Relaxed structures: Al0.1875Ga0.8125N/In0.0625Ga0.9375N on Al0.1875Ga0.8125N(10−10)

Each layer is strained to the substrate's lattice, and an alloy is one quasirandom cell.

Bulk In0.0625Ga0.9375N, strained in its (10-10) plane (In0.0625Ga0.9375N), relaxed in r2SCAN+rVV10:
{"group": "Cm", "cell": {"a": 11.199, "b": 6.334, "c": 10.284, "beta": 90.0}, "sites": [["Ga", "2a", 0.1657, 0.5, 0.1233], ["Ga", "2a", 0.1671, 0, 0.624], ["Ga", "2a", 0.1677, 0.5, 0.6242], ["Ga", "2a", 0.3327, 0.5, 0.373], ["Ga", "2a", 0.3328, 0.5, 0.8745], ["Ga", "2a", 0.3347, 0, 0.378], ["Ga", "2a", 0.3349, 0, 0.8704], ["Ga", "4b", 0.0822, 0.2522, 0.8706], ["Ga", "4b", 0.0822, 0.2521, 0.3779], ["Ga", "4b", 0.4166, 0.2514, 0.6242], ["Ga", "4b", 0.4176, 0.2491, 0.1234], ["In", "2a", 0.168, 0, 0.1247], ["N", "2a", 0.167, 0.5, 0.3133], ["N", "2a", 0.1678, 0, 0.814], ["N", "2a", 0.1678, 0, 0.3295], ["N", "2a", 0.1687, 0.5, 0.812], ["N", "2a", 0.3319, 0.5, 0.0643], ["N", "2a", 0.3322, 0.5, 0.5618], ["N", "2a", 0.3333, 0, 0.5661], ["N", "2a", 0.343, 0, 0.0574], ["N", "4b", 0.0772, 0.2646, 0.0575], ["N", "4b", 0.0819, 0.2511, 0.566], ["N", "4b", 0.4171, 0.2521, 0.8118], ["N", "4b", 0.4178, 0.2496, 0.3134]]}

A superlattice of the two layers (6 Al, 56 Ga, 2 In and 64 N atoms), relaxed in r2SCAN:
128
Lattice="10.284 0 0 0 6.334 0 0 0 22.1643" pbc="T T T"
Ga 3.826 1.587 0.912
N 5.774 1.582 0.889
Ga 9.01 1.582 0.902
Ga 3.826 4.747 0.912
N 5.774 4.752 0.889
Ga 9.01 4.752 0.902
N 0.686 1.575 0.983
N 0.686 4.759 0.983
Al 1.272 0 1.845
N 3.16 0 1.817
Ga 6.417 0 1.807
N 8.362 0 1.814
Al 1.28 3.167 1.834
Ga 6.408 3.167 1.813
N 8.355 3.167 1.81
N 3.177 3.167 1.866
N 0.664 0 3.625
Ga 3.839 0 3.642
N 5.786 0 3.639
Ga 8.995 0 3.647
N 0.659 3.167 3.614
Al 3.833 3.167 3.644
N 5.728 3.167 3.638
Ga 8.997 3.167 3.642
N 3.236 1.618 4.544
N 3.236 4.716 4.544
Ga 1.284 1.585 4.561
Ga 6.405 1.59 4.56
N 8.36 1.586 4.564
Ga 1.284 4.749 4.561
Ga 6.405 4.744 4.56
N 8.36 4.748 4.564
N 0.686 1.578 6.42
Ga 3.826 1.582 6.401
N 5.774 1.582 6.396
Ga 9.006 1.581 6.395
N 0.686 4.756 6.42
Ga 3.826 4.752 6.401
N 5.774 4.752 6.396
Ga 9.006 4.753 6.395
Al 1.279 0 7.296
Ga 6.406 0 7.321
N 8.355 0 7.311
Al 1.269 3.167 7.274
N 3.158 3.167 7.308
Ga 6.416 3.167 7.308
N 8.361 3.167 7.304
N 3.176 0 7.355
N 0.662 3.167 9.041
N 0.663 0 9.078
Al 3.827 0 9.139
N 5.721 0 9.144
Ga 9 0 9.141
Ga 3.834 3.167 9.134
N 5.779 3.167 9.14
Ga 8.998 3.167 9.135
Ga 1.28 1.601 10.003
Ga 1.28 4.733 10.003
N 3.237 1.548 10.05
Ga 6.407 1.579 10.056
N 8.351 1.583 10.055
N 3.237 4.786 10.05
Ga 6.407 4.755 10.056
N 8.351 4.751 10.055
N 0.598 1.688 11.797
N 0.598 4.646 11.797
Ga 3.888 1.593 11.895
N 5.825 1.591 11.909
Ga 8.958 1.601 11.897
Ga 3.888 4.741 11.895
N 5.825 4.743 11.909
Ga 8.958 4.733 11.897
In 1.278 0 12.821
Ga 1.274 3.167 12.813
N 3.227 3.167 12.839
N 3.384 0 12.856
Ga 6.425 0 12.852
N 8.383 0 12.854
Ga 6.424 3.167 12.861
N 8.357 3.167 12.869
Ga 3.888 0 14.719
N 5.825 0 14.708
Ga 8.964 0 14.723
N 0.668 3.167 14.681
Ga 3.841 3.167 14.697
N 5.784 3.167 14.699
Ga 9 3.167 14.703
N 0.604 0 14.799
Ga 1.277 1.58 15.647
N 3.229 1.582 15.647
Ga 6.425 1.591 15.637
N 8.357 1.595 15.643
Ga 6.425 4.743 15.637
N 8.357 4.739 15.643
Ga 1.277 4.754 15.647
N 3.229 4.752 15.647
N 0.605 1.499 17.445
N 0.605 4.835 17.445
Ga 3.888 1.573 17.487
N 5.825 1.578 17.485
Ga 8.965 1.571 17.488
Ga 3.888 4.761 17.487
N 5.825 4.756 17.485
Ga 8.965 4.763 17.488
Ga 1.277 0 18.43
N 3.228 0 18.432
Ga 6.426 0 18.437
N 8.358 0 18.449
N 3.387 3.167 18.445
Ga 6.426 3.167 18.434
N 8.384 3.167 18.448
In 1.281 3.167 18.498
N 0.663 0 20.298
Ga 3.844 0 20.284
N 5.788 0 20.275
Ga 8.997 0 20.284
Ga 3.896 3.167 20.309
N 5.833 3.167 20.291
Ga 8.954 3.167 20.32
N 0.593 3.167 20.481
N 3.224 1.587 21.223
Ga 6.421 1.573 21.223
N 8.362 1.568 21.233
N 3.224 4.747 21.223
Ga 6.421 4.761 21.223
N 8.362 4.766 21.233
Ga 1.277 1.567 21.289
Ga 1.277 4.767 21.289
